Relaxed point defects in GaIn4Na5Mg10Te20 (Pmn21)

Each is one defect in a periodic cell, named by the atoms that it adds and removes. Nearby atoms may have rearranged, and its site needn't be the most stable one. Unless it was free, the lattice is the bulk crystal's, which may come from another functional.

In in place of one Te atom (Ga4In17Mg40Na20Te79, charge +2, atomic moments summing to 0.6 μB), relaxed in r2SCAN+rVV10:
160
Lattice="0 7.8857 -7.5256 0 7.8857 7.5256 47.4054 0 0" pbc="T T T"
Te 23.648 6.372 -4.943
Te 33.17 6.303 -4.807
Te 42.759 6.369 -4.778
Te 40.285 10.54 -4.803
Te 21.013 10.621 -4.801
Te 26.079 10.561 -4.807
Te 30.647 10.552 -4.831
Te 35.715 10.552 -4.835
Te 45.526 10.632 -4.823
Te 4.835 6.026 -4.626
Te 14.097 6.031 -4.583
Te 28.376 6.596 -4.602
Te 37.97 6.597 -4.613
Te 18.831 6.699 -4.595
Te 0.164 6.904 -4.623
Te 2.396 10.693 -4.62
Te 16.428 10.729 -4.557
Te 7.368 10.923 -4.527
Te 11.554 10.935 -4.509
Te 9.468 6.657 -4.378
Na 13.942 8.941 -4.275
Na 4.922 8.953 -4.241
Mg 26.021 5.287 -3.857
Mg 35.589 5.27 -3.853
Mg 40.318 5.273 -3.859
Na 23.57 9.201 -3.874
Na 33.179 9.184 -3.907
Na 42.878 9.279 -3.918
Mg 2.257 5.279 -3.753
Mg 30.758 5.269 -3.845
Mg 21.298 5.413 -3.821
Mg 45.193 5.435 -3.841
In 28.379 9.292 -3.839
In 37.978 9.291 -3.835
Ga 0.177 9.426 -3.77
Mg 16.652 5.231 -3.7
In 18.813 9.362 -3.689
Mg 7.264 5.105 -3.589
Mg 11.66 5.125 -3.546
In 9.461 9.307 -3.465
Mg 5.168 12.147 -2.981
Mg 13.874 12.082 -2.983
Te 0.143 1.56 -1.171
Te 0.105 9.582 -1.154
Te 2.902 12.986 -1.237
Te 16.102 13.011 -1.177
Te 35.44 5.245 -1.065
Te 30.861 5.257 -1.057
Te 40.48 5.266 -1.063
Te 45.067 5.257 -1.061
Te 7.098 13.046 -1.059
Te 11.917 13.025 -1.083
Te 30.861 13.145 -1.054
Te 35.435 13.131 -1.064
Te 40.514 13.15 -1.058
Te 28.35 1.629 -1.044
Te 37.978 1.617 -1.04
Te 2.517 5.236 -0.963
Te 21.483 5.25 -1.026
Te 25.754 5.255 -1.047
Te 28.358 9.523 -1.048
Te 37.977 9.526 -1.043
Te 21.485 13.148 -0.962
Te 25.727 13.146 -1.044
Te 45.064 13.167 -0.995
Te 33.161 1.313 -0.854
Te 18.844 1.566 -0.936
Te 16.453 5.244 -0.906
Te 4.851 9.174 -0.947
Te 14.113 9.17 -0.944
Te 33.162 9.194 -0.855
Te 18.898 9.564 -0.915
Te 23.602 1.138 -0.797
Te 9.47 1.38 -0.823
Te 42.785 1.361 -0.81
Te 7.177 5.229 -0.814
Te 11.792 5.238 -0.775
Te 23.615 8.998 -0.819
Te 42.779 9.211 -0.843
Te 9.476 9.341 -0.686
Te 4.823 1.313 -0.421
Te 14.11 1.305 -0.385
Na 0.241 14.447 -0.187
Na 18.846 14.38 -0.18
Mg 21.334 2.612 -0.074
Mg 25.939 2.628 -0.068
Mg 30.799 2.648 -0.098
Mg 35.529 2.637 -0.099
Mg 45.157 2.644 -0.111
Mg 40.365 2.669 -0.062
Ga 23.645 6.446 -0.086
In 33.155 6.497 -0.077
In 42.75 6.508 -0.077
Na 28.338 6.631 -0.13
Na 37.936 6.649 -0.138
Na 19.039 6.673 -0.058
Na 0.027 6.771 -0.098
Mg 25.939 10.508 -0.083
Mg 30.806 10.535 -0.097
Mg 35.523 10.526 -0.096
Mg 40.381 10.545 -0.072
In 33.154 14.389 -0.075
Na 28.32 14.502 -0.137
Na 37.947 14.506 -0.138
In 4.811 6.479 -0.022
In 14.157 6.488 0.028
Mg 2.481 10.436 -0.035
Mg 16.455 10.45 0.014
Mg 21.422 10.522 -0.008
Mg 45.075 10.561 -0.047
Ga 23.645 14.37 -0.049
In 42.744 14.441 -0.043
Mg 2.364 2.667 0.089
Mg 7.204 2.637 0.19
Mg 11.725 2.64 0.211
Mg 16.543 2.678 0.157
Mg 7.081 10.488 0.183
Mg 11.877 10.484 0.175
Na 9.522 14.349 0.216
In 14.048 14.348 0.203
In 4.922 14.365 0.166
Na 9.466 6.612 0.621
Te 23.674 6.304 2.552
Te 33.169 6.293 2.716
Te 42.732 6.305 2.721
Te 40.296 10.545 2.714
Te 26.077 10.566 2.704
Te 30.655 10.554 2.696
Te 35.709 10.553 2.693
Te 4.763 6.46 2.793
Te 14.168 6.481 2.842
Te 16.581 10.54 2.795
Te 2.245 10.559 2.756
Te 21.178 10.677 2.784
Te 45.373 10.676 2.762
Te 28.388 6.61 2.927
Te 37.958 6.61 2.914
Te 47.31 6.917 2.934
Te 11.671 10.432 2.941
Te 19.108 6.725 2.987
Te 7.218 10.393 2.952
Mg 2.207 5.569 3.473
Mg 16.718 5.59 3.523
Na 33.18 9.17 3.621
Mg 26.053 5.284 3.671
Mg 30.758 5.266 3.685
Mg 35.588 5.267 3.675
Mg 40.286 5.266 3.671
Na 23.65 9.112 3.682
Na 42.819 9.197 3.657
In 28.379 9.31 3.688
In 37.98 9.307 3.69
Ga 0.053 9.445 3.702
Mg 21.421 5.279 3.78
Mg 45.092 5.313 3.756
In 9.46 8.867 3.833
In 18.942 9.406 3.777
In 9.494 5.528 4.13
Na 4.635 9.239 4.054
Na 14.196 9.251 4.098

In in place of one Na atom (Ga4In17Mg40Na19Te80, charge +2), relaxed in r2SCAN+rVV10:
160
Lattice="0 7.8857 -7.5256 0 7.8857 7.5256 47.4054 0 0" pbc="T T T"
Te 23.688 6.274 -4.934
Te 21.262 10.541 -4.766
Te 26.135 10.542 -4.763
Te 30.684 10.539 -4.75
Te 4.751 6.244 -4.746
Te 14.178 6.245 -4.728
Te 33.167 6.29 -4.722
Te 42.717 6.281 -4.733
Te 7.164 10.458 -4.676
Te 11.713 10.483 -4.689
Te 35.681 10.544 -4.747
Te 40.246 10.529 -4.731
Te 2.126 10.582 -4.719
Te 16.714 10.556 -4.706
Te 45.296 10.556 -4.749
Te 9.465 6.542 -4.456
Te 18.979 6.582 -4.494
Te 28.406 6.583 -4.523
Te 37.94 6.592 -4.524
Te 0.013 6.813 -4.51
Mg 7.105 5.249 -3.753
Mg 16.667 5.241 -3.82
Mg 30.769 5.246 -3.753
Mg 40.268 5.248 -3.779
Mg 2.236 5.3 -3.845
Mg 21.402 5.253 -3.758
Mg 26.066 5.256 -3.805
Mg 35.574 5.254 -3.761
Na 4.544 9.105 -3.836
Na 14.29 9.104 -3.839
Na 23.736 9.064 -3.8
Na 33.179 9.153 -3.796
Na 42.734 9.155 -3.801
In 28.423 9.279 -3.765
In 37.942 9.285 -3.752
Ga 47.377 9.359 -3.778
Mg 11.822 5.255 -3.742
Mg 45.096 5.293 -3.743
In 9.448 9.224 -3.736
In 19.039 9.283 -3.744
Te 0.04 1.662 -1.18
Te 2.68 5.155 -1.057
Te 0.017 9.465 -1.148
Te 9.466 1.544 -1.017
Te 18.969 1.64 -0.984
Te 28.398 1.603 -0.974
Te 37.947 1.599 -0.961
Te 16.303 5.168 -1.024
Te 21.535 5.238 -0.968
Te 25.789 5.212 -1.001
Te 30.859 5.246 -0.968
Te 35.432 5.231 -0.978
Te 40.455 5.231 -0.989
Te 45.019 5.253 -0.965
Te 18.988 9.462 -0.953
Te 28.401 9.489 -0.975
Te 37.945 9.482 -0.96
Te 7.12 13.092 -1.015
Te 11.844 13.084 -1.01
Te 21.534 13.106 -0.989
Te 25.793 13.101 -0.999
Te 30.861 13.131 -0.968
Te 35.433 13.114 -0.98
Te 40.449 13.122 -0.989
Te 45.021 13.123 -0.989
Te 2.495 13.178 -0.988
Te 16.472 13.184 -0.963
Te 7.109 5.306 -0.878
Te 11.842 5.311 -0.872
Te 23.682 1.077 -0.774
Te 33.169 1.292 -0.764
Te 42.718 1.302 -0.757
Te 23.698 8.968 -0.773
Te 14.238 9.238 -0.797
Te 33.168 9.178 -0.764
Te 42.708 9.195 -0.758
Te 4.707 9.253 -0.796
Te 9.47 9.3 -0.843
Te 4.776 1.319 -0.682
Te 14.165 1.311 -0.674
Na 18.964 6.537 -0.119
Na 0.118 6.625 -0.112
Mg 2.325 2.606 0.035
Mg 11.82 2.58 0.047
Mg 21.469 2.605 -0.038
Mg 25.988 2.589 -0.018
Mg 30.824 2.639 -0.011
Mg 35.515 2.632 -0.007
Mg 40.33 2.638 0.014
Mg 45.033 2.644 -0.037
Ga 23.701 6.428 -0.034
In 33.151 6.487 0.013
In 42.696 6.503 0.008
In 9.474 6.584 0
Na 28.335 6.615 -0.046
Na 37.927 6.615 -0.038
Mg 21.473 10.477 -0.034
Mg 25.996 10.48 -0.015
Mg 30.825 10.525 -0.011
Mg 35.514 10.516 -0.007
Mg 40.322 10.529 0.014
Mg 45.033 10.518 -0.035
Mg 2.267 10.576 -0.021
Mg 16.665 10.576 0.004
Ga 23.693 14.302 -0.041
In 4.792 14.362 -0.017
In 14.167 14.353 -0.002
In 33.152 14.372 0.012
In 42.703 14.375 0.001
Na 19.092 14.541 -0.017
Na 28.339 14.5 -0.041
Na 37.921 14.502 -0.035
Na 47.38 14.651 -0.024
Mg 7.12 2.579 0.058
Mg 16.61 2.607 0.057
In 4.674 6.634 0.104
In 14.282 6.625 0.119
Mg 6.99 10.537 0.056
Mg 11.957 10.526 0.051
Na 9.484 14.538 0.073
Te 23.695 6.275 2.595
Te 33.167 6.29 2.803
Te 42.709 6.284 2.797
Te 7.102 10.509 2.843
Te 11.781 10.523 2.835
Te 16.706 10.526 2.772
Te 21.266 10.549 2.762
Te 26.135 10.542 2.764
Te 30.685 10.54 2.776
Te 35.681 10.544 2.779
Te 40.247 10.529 2.795
Te 2.143 10.561 2.761
Te 45.292 10.564 2.776
Te 4.709 6.308 2.852
Te 14.222 6.315 2.869
Te 9.46 6.585 2.862
Te 0.001 6.826 2.947
Te 18.996 6.589 2.954
Te 28.409 6.585 2.999
Te 37.94 6.594 2.998
Mg 7.057 5.19 3.734
Mg 11.869 5.205 3.74
Mg 40.263 5.247 3.747
Mg 2.181 5.315 3.748
Mg 21.396 5.257 3.743
Mg 26.072 5.255 3.722
Na 23.736 9.064 3.726
Na 33.18 9.153 3.73
Na 42.736 9.156 3.725
In 19.036 9.278 3.749
In 9.445 9.365 3.713
Ga 47.385 9.363 3.712
Mg 30.77 5.246 3.773
Mg 16.724 5.263 3.773
Mg 35.574 5.255 3.762
Mg 45.101 5.3 3.755
Na 4.529 9.156 3.84
Na 14.319 9.155 3.849
In 28.423 9.28 3.762
In 37.942 9.286 3.773

In in place of one Na atom (Ga4In17Mg40Na19Te80, charge +1, atomic moments summing to 0.6 μB), relaxed in r2SCAN+rVV10:
160
Lattice="0 7.8857 -7.5256 0 7.8857 7.5256 47.4054 0 0" pbc="T T T"
Te 23.701 6.273 -4.935
Te 21.276 10.54 -4.761
Te 26.143 10.542 -4.766
Te 30.688 10.538 -4.751
Te 4.711 6.249 -4.736
Te 14.219 6.251 -4.718
Te 33.167 6.29 -4.722
Te 42.703 6.284 -4.733
Te 7.154 10.493 -4.686
Te 11.728 10.51 -4.693
Te 35.678 10.543 -4.746
Te 40.24 10.529 -4.73
Te 2.109 10.571 -4.733
Te 16.735 10.554 -4.719
Te 45.28 10.554 -4.749
Te 18.997 6.586 -4.504
Te 28.409 6.582 -4.523
Te 37.937 6.59 -4.524
Te 47.4 6.812 -4.522
Te 9.465 6.562 -4.418
Mg 7.092 5.23 -3.756
Mg 16.667 5.241 -3.781
Mg 30.765 5.246 -3.756
Mg 40.277 5.248 -3.774
Mg 2.237 5.293 -3.811
Mg 21.382 5.257 -3.78
Mg 26.057 5.257 -3.801
Mg 35.577 5.255 -3.764
Mg 45.113 5.297 -3.767
Na 4.575 9.119 -3.838
Na 14.28 9.114 -3.832
Na 23.73 9.063 -3.803
Na 33.18 9.154 -3.795
Na 42.75 9.157 -3.8
In 28.418 9.278 -3.766
In 37.946 9.284 -3.752
Ga 47.383 9.356 -3.784
Mg 11.837 5.236 -3.748
In 9.447 9.27 -3.724
In 19.026 9.284 -3.747
Te 0.004 1.636 -1.174
Te 47.399 9.481 -1.153
Te 9.467 1.576 -0.96
Te 18.997 1.619 -0.979
Te 28.403 1.602 -0.975
Te 37.942 1.599 -0.96
Te 2.489 5.201 -1.016
Te 16.491 5.216 -0.983
Te 21.576 5.22 -0.986
Te 25.813 5.216 -0.998
Te 30.863 5.246 -0.969
Te 35.43 5.23 -0.98
Te 40.43 5.234 -0.987
Te 44.973 5.238 -0.986
Te 19.009 9.477 -0.958
Te 28.404 9.489 -0.976
Te 37.94 9.483 -0.96
Te 2.443 13.146 -0.99
Te 7.047 13.119 -0.981
Te 11.919 13.118 -0.976
Te 21.56 13.108 -0.993
Te 25.811 13.103 -0.999
Te 30.864 13.132 -0.969
Te 35.432 13.114 -0.98
Te 40.429 13.123 -0.988
Te 44.986 13.124 -0.996
Te 16.532 13.156 -0.96
Te 6.951 5.227 -0.933
Te 12.004 5.222 -0.929
Te 9.468 9.49 -0.891
Te 23.695 1.079 -0.774
Te 33.169 1.293 -0.762
Te 42.702 1.303 -0.756
Te 23.705 8.969 -0.774
Te 4.694 9.208 -0.786
Te 14.25 9.205 -0.783
Te 33.168 9.179 -0.762
Te 42.696 9.196 -0.757
Te 4.723 1.31 -0.705
Te 14.219 1.305 -0.698
In 9.478 6.606 -0.064
Na 19.055 6.583 -0.07
Na 0.022 6.67 -0.069
Mg 2.32 2.618 0.007
Mg 11.866 2.584 0.048
Mg 16.614 2.626 0.032
Mg 21.454 2.595 -0.028
Mg 25.979 2.59 -0.024
Mg 30.821 2.638 -0.012
Mg 35.519 2.63 -0.006
Mg 40.337 2.64 0.01
Mg 45.042 2.636 -0.03
Ga 23.708 6.426 -0.037
In 33.152 6.486 0.012
In 42.689 6.502 0.005
Na 28.337 6.615 -0.043
Na 37.926 6.619 -0.035
Mg 2.3 10.541 -0.034
Mg 6.992 10.542 0.047
Mg 11.95 10.538 0.042
Mg 16.633 10.546 -0.007
Mg 21.461 10.483 -0.026
Mg 25.985 10.479 -0.023
Mg 30.821 10.524 -0.012
Mg 35.518 10.515 -0.006
Mg 40.331 10.529 0.01
Mg 45.041 10.523 -0.031
Ga 23.698 14.305 -0.042
In 4.733 14.364 -0.005
In 14.23 14.361 0.011
In 33.154 14.371 0.012
In 42.697 14.377 0.001
Na 19.088 14.528 -0.019
Na 28.338 14.501 -0.041
Na 37.924 14.505 -0.032
Na 47.382 14.625 -0.026
Mg 7.073 2.589 0.054
In 14.313 6.549 0.072
In 4.643 6.554 0.058
Na 9.481 14.524 0.082
Te 23.704 6.275 2.594
Te 4.691 6.3 2.829
Te 14.239 6.312 2.845
Te 33.167 6.29 2.804
Te 42.699 6.285 2.795
Te 7.129 10.497 2.833
Te 11.754 10.515 2.823
Te 16.726 10.532 2.772
Te 21.279 10.545 2.765
Te 26.144 10.543 2.761
Te 30.687 10.538 2.775
Te 35.678 10.544 2.78
Te 40.242 10.528 2.795
Te 2.118 10.555 2.76
Te 45.277 10.561 2.774
Te 9.461 6.58 2.967
Te 19.005 6.589 2.982
Te 28.411 6.583 3.002
Te 37.935 6.593 3
Te 47.39 6.815 2.974
Mg 2.216 5.31 3.747
Mg 21.38 5.259 3.734
Mg 26.06 5.256 3.725
Mg 45.113 5.297 3.746
Na 23.73 9.064 3.724
Na 33.18 9.153 3.731
Na 42.755 9.156 3.726
Ga 47.386 9.358 3.717
Mg 7.071 5.22 3.761
Mg 11.856 5.232 3.767
Mg 30.766 5.246 3.77
Mg 40.273 5.249 3.751
Mg 16.687 5.265 3.776
Mg 35.578 5.255 3.761
Na 4.568 9.16 3.796
Na 14.285 9.164 3.808
In 9.446 9.309 3.771
In 19.023 9.281 3.754
In 28.419 9.278 3.761
In 37.947 9.285 3.774

In in place of one Mg atom (Ga8In33Mg79Na40Te160, charge +1), relaxed in r2SCAN+rVV10:
320
Lattice="0 -15.7715 0 0 -7.8857 15.0512 -47.4054 0 0" pbc="T T T"
Mg -40.324 -13.102 0.039
Mg -35.523 -13.136 -0.001
Mg -30.816 -13.135 0.004
Mg -16.589 -13.137 0.003
Mg -11.884 -13.137 0.003
Mg -7.064 -13.138 0.018
Mg -2.376 -13.116 -0.001
In -33.153 -9.28 0.019
In -14.251 -9.282 0.02
In -4.719 -9.277 0.014
Na -0.07 -9.022 0.01
Mg -30.814 -5.25 0.004
Mg -16.589 -5.251 0.003
Mg -11.887 -5.251 0.003
Mg -7.068 -5.255 0.019
Mg -40.335 -5.233 0.017
Mg -35.516 -5.25 0.001
In -42.72 -1.444 0.031
In -33.152 -1.394 0.019
In -14.251 -1.396 0.02
In -4.722 -1.4 0.016
Na -0.022 -1.249 0.007
In -42.645 -9.241 0.051
Te -23.703 -9.496 2.609
Te -23.703 -1.61 2.609
Te -45.256 -13.102 2.813
Te -40.244 -13.131 2.805
Te -35.683 -13.115 2.785
Te -30.695 -13.127 2.788
Te -26.142 -13.12 2.775
Te -21.264 -13.12 2.775
Te -16.713 -13.127 2.788
Te -11.722 -13.119 2.79
Te -7.156 -13.137 2.8
Te -2.107 -13.089 2.786
Te -42.695 -9.486 2.824
Te -33.175 -9.49 2.809
Te -14.231 -9.491 2.81
Te -4.697 -9.498 2.805
Te -7.157 -5.251 2.803
Te -45.277 -5.215 2.79
Te -40.247 -5.247 2.799
Te -35.682 -5.231 2.789
Te -30.695 -5.241 2.788
Te -26.142 -5.234 2.775
Te -21.264 -5.234 2.775
Te -16.713 -5.241 2.788
Te -11.723 -5.233 2.79
Te -2.12 -5.214 2.787
Te -42.705 -1.594 2.812
Te -33.176 -1.604 2.809
Te -14.232 -1.605 2.81
Te -4.698 -1.605 2.806
Te -37.94 -17.072 3.004
Te -28.414 -17.079 3.006
Te -18.993 -17.08 3.005
Te -9.463 -17.072 3.005
Te -47.399 -16.867 3.009
Te -37.938 -9.181 3.002
Te -28.414 -9.193 3.006
Te -18.992 -9.194 3.006
Te -9.464 -9.186 3.004
Te -0.005 -8.953 3.017
Na -23.701 -14.589 3.73
Na -33.178 -14.516 3.733
Na -14.225 -14.517 3.734
Na -4.641 -14.503 3.721
Ga -0.035 -14.34 3.739
Mg -26.044 -10.516 3.746
Mg -21.358 -10.517 3.745
Na -23.7 -6.703 3.73
Na -42.763 -6.595 3.743
Na -33.178 -6.631 3.733
Na -14.225 -6.632 3.733
Na -4.641 -6.62 3.724
Ga -0.004 -6.403 3.749
Mg -26.044 -2.63 3.746
Mg -21.358 -2.631 3.745
Na -42.714 -14.516 3.764
In -37.941 -14.382 3.784
In -28.41 -14.384 3.772
In -18.994 -14.384 3.772
In -9.454 -14.38 3.783
Mg -40.262 -10.525 3.771
Mg -35.575 -10.516 3.772
Mg -30.756 -10.529 3.769
Mg -16.646 -10.529 3.771
Mg -11.826 -10.518 3.77
Mg -7.129 -10.53 3.761
Mg -2.278 -10.459 3.774
Mg -45.143 -10.41 3.767
In -37.947 -6.489 3.784
In -28.409 -6.498 3.772
In -18.994 -6.498 3.772
In -9.455 -6.493 3.782
Mg -45.13 -2.597 3.77
Mg -40.273 -2.642 3.765
Mg -35.574 -2.632 3.773
Mg -30.757 -2.643 3.769
Mg -16.646 -2.643 3.771
Mg -11.826 -2.632 3.77
Mg -7.126 -2.643 3.762
Mg -2.286 -2.595 3.77
Te -47.387 -14.148 6.358
Te 0.002 -6.27 6.382
Te -25.828 -18.441 6.546
Te -21.58 -18.441 6.546
Te -25.828 -10.555 6.546
Te -21.58 -10.555 6.546
Te -44.968 -10.544 6.54
Te -6.981 -10.535 6.55
Te -44.976 -18.418 6.554
Te -40.423 -18.416 6.553
Te -35.438 -18.419 6.553
Te -30.875 -18.412 6.558
Te -16.532 -18.412 6.559
Te -11.97 -18.422 6.552
Te -6.979 -18.42 6.551
Te -2.424 -18.422 6.553
Te -37.944 -14.167 6.572
Te -28.41 -14.167 6.564
Te -18.998 -14.168 6.564
Te -9.458 -14.168 6.573
Te -40.419 -10.533 6.554
Te -35.437 -10.534 6.552
Te -30.874 -10.527 6.558
Te -16.532 -10.527 6.559
Te -11.97 -10.536 6.552
Te -2.429 -10.536 6.552
Te -37.945 -6.282 6.574
Te -28.409 -6.281 6.564
Te -18.998 -6.282 6.564
Te -9.46 -6.284 6.573
Te -23.703 -14.693 6.766
Te -42.696 -14.462 6.788
Te -33.173 -14.471 6.769
Te -14.233 -14.472 6.771
Te -4.698 -14.466 6.767
Te -23.703 -6.808 6.766
Te -42.7 -6.576 6.785
Te -33.173 -6.585 6.77
Te -14.233 -6.586 6.771
Te -4.701 -6.578 6.775
In -42.694 -17.163 7.54
In -33.151 -17.165 7.545
Ga -23.702 -17.239 7.501
In -14.252 -17.166 7.546
In -4.711 -17.162 7.535
Na -37.918 -17.03 7.498
Na -28.338 -17.045 7.482
Na -19.066 -17.046 7.481
Na -9.485 -17.032 7.497
Na -0.004 -16.94 7.497
Mg -25.968 -13.184 7.513
Mg -21.434 -13.184 7.516
Mg -45.049 -13.141 7.523
Mg -40.334 -13.13 7.545
Mg -35.514 -13.135 7.522
Mg -30.812 -13.133 7.531
Mg -16.59 -13.133 7.53
Mg -11.886 -13.138 7.524
Mg -7.063 -13.134 7.542
Mg -2.351 -13.14 7.501
Ga -23.702 -9.354 7.501
In -42.691 -9.275 7.533
In -33.151 -9.279 7.544
In -14.252 -9.281 7.546
In -4.715 -9.275 7.536
Na -28.337 -9.159 7.482
Na -19.066 -9.16 7.481
Na -37.916 -9.145 7.497
Na -9.486 -9.147 7.497
Na -0.002 -9.062 7.49
Mg -45.06 -5.254 7.502
Mg -25.968 -5.298 7.513
Mg -21.434 -5.298 7.516
Mg -11.887 -5.252 7.525
Mg -2.353 -5.255 7.509
Mg -40.338 -5.245 7.539
Mg -35.515 -5.25 7.521
Mg -30.812 -5.247 7.531
Mg -16.59 -5.247 7.53
Mg -7.066 -5.247 7.542
Te -23.703 -17.388 10.134
Te -23.703 -9.502 10.134
Te -45.262 -20.987 10.32
Te -40.237 -21.012 10.328
Te -35.674 -21.004 10.312
Te -30.691 -21.011 10.316
Te -26.145 -21.007 10.303
Te -21.262 -21.007 10.304
Te -16.716 -21.011 10.316
Te -11.728 -21.006 10.313
Te -7.163 -21.018 10.326
Te -2.118 -20.996 10.33
Te -42.708 -17.372 10.338
Te -33.178 -17.375 10.335
Te -14.227 -17.376 10.337
Te -4.698 -17.381 10.328
Te -45.279 -13.108 10.316
Te -40.241 -13.133 10.328
Te -35.676 -13.12 10.31
Te -30.692 -13.125 10.316
Te -26.145 -13.121 10.302
Te -21.262 -13.122 10.304
Te -16.715 -13.125 10.316
Te -11.727 -13.121 10.312
Te -7.161 -13.135 10.326
Te -2.12 -13.108 10.306
Te -42.702 -9.497 10.325
Te -33.178 -9.49 10.335
Te -14.227 -9.491 10.337
Te -4.702 -9.493 10.328
Te -37.937 -17.066 10.533
Te -28.415 -17.079 10.527
Te -18.992 -17.08 10.527
Te -9.463 -17.07 10.531
Te -0.003 -16.85 10.536
Te -37.939 -9.186 10.531
Te -28.415 -9.194 10.527
Te -18.992 -9.195 10.527
Te -9.464 -9.186 10.531
Te 0 -8.975 10.533
Mg -45.146 -18.352 11.235
Na -42.763 -14.495 11.242
Na -4.644 -14.505 11.246
Na -42.751 -6.622 11.195
Ga -47.388 -6.427 11.205
Mg -40.276 -18.402 11.267
Mg -35.576 -18.404 11.299
Mg -30.758 -18.413 11.295
Mg -26.046 -18.403 11.272
Mg -21.356 -18.404 11.271
Mg -16.644 -18.412 11.298
Mg -11.824 -18.407 11.297
Mg -7.126 -18.412 11.285
Mg -2.279 -18.354 11.281
Na -23.701 -14.591 11.252
Na -33.174 -14.516 11.258
Na -14.228 -14.517 11.259
In -37.943 -14.373 11.307
In -28.41 -14.387 11.299
In -18.993 -14.387 11.299
In -9.458 -14.378 11.308
Ga -0.004 -14.3 11.265
Mg -45.13 -10.479 11.263
Mg -40.278 -10.525 11.274
Mg -35.574 -10.521 11.297
Mg -30.758 -10.527 11.295
Mg -26.046 -10.517 11.272
Mg -21.356 -10.518 11.271
Mg -16.644 -10.527 11.298
Mg -11.824 -10.521 11.297
Mg -7.127 -10.529 11.285
Mg -2.29 -10.483 11.28
Na -23.701 -6.705 11.252
Na -33.173 -6.631 11.259
Na -14.228 -6.631 11.26
Na -4.654 -6.624 11.251
In -37.941 -6.491 11.3
In -28.41 -6.501 11.299
In -18.993 -6.502 11.299
In -9.459 -6.493 11.309
Te -0.001 -22.107 13.903
Te 0.001 -14.152 13.897
Te -37.962 -22.053 14.096
Te -28.412 -22.057 14.091
Te -18.998 -22.058 14.091
Te -9.46 -22.057 14.101
Te -44.992 -18.362 14.08
Te -40.429 -18.417 14.065
Te -35.441 -18.422 14.08
Te -30.877 -18.414 14.085
Te -25.827 -18.442 14.073
Te -21.58 -18.442 14.073
Te -16.532 -18.415 14.087
Te -11.967 -18.423 14.08
Te -6.979 -18.428 14.077
Te -2.43 -18.422 14.066
Te -37.947 -14.159 14.098
Te -28.41 -14.172 14.091
Te -18.998 -14.172 14.091
Te -9.464 -14.17 14.099
Te -25.827 -10.556 14.073
Te -21.58 -10.556 14.073
Te -44.989 -10.539 14.056
Te -40.425 -10.505 14.074
Te -35.436 -10.537 14.078
Te -30.875 -10.528 14.085
Te -16.533 -10.529 14.087
Te -11.968 -10.538 14.08
Te -6.986 -10.542 14.076
Te -2.445 -10.543 14.064
Te -23.704 -22.579 14.286
Te -42.724 -22.353 14.273
Te -33.182 -22.356 14.297
Te -14.228 -22.358 14.297
Te -4.689 -22.358 14.298
Te -23.703 -14.693 14.286
Te -42.708 -14.455 14.293
Te -33.179 -14.472 14.296
Te -14.23 -14.473 14.297
Te -4.7 -14.47 14.295
Mg -25.968 -21.071 15.037
Mg -21.435 -21.071 15.039
In -45.082 -20.995 15.04
Ga -23.702 -17.238 15.027
Na -37.915 -17.024 15.022
Na -28.338 -17.048 15.009
Na -19.066 -17.048 15.009
Na -9.484 -17.033 15.022
Mg -25.968 -13.185 15.037
Mg -21.435 -13.185 15.039
Mg -45.073 -13.141 15.044
Mg -2.355 -13.143 15.036
Ga -23.702 -9.353 15.027
Na -28.337 -9.162 15.01
Na -19.066 -9.162 15.009
Na -37.905 -9.142 15.026
Na -9.486 -9.148 15.024
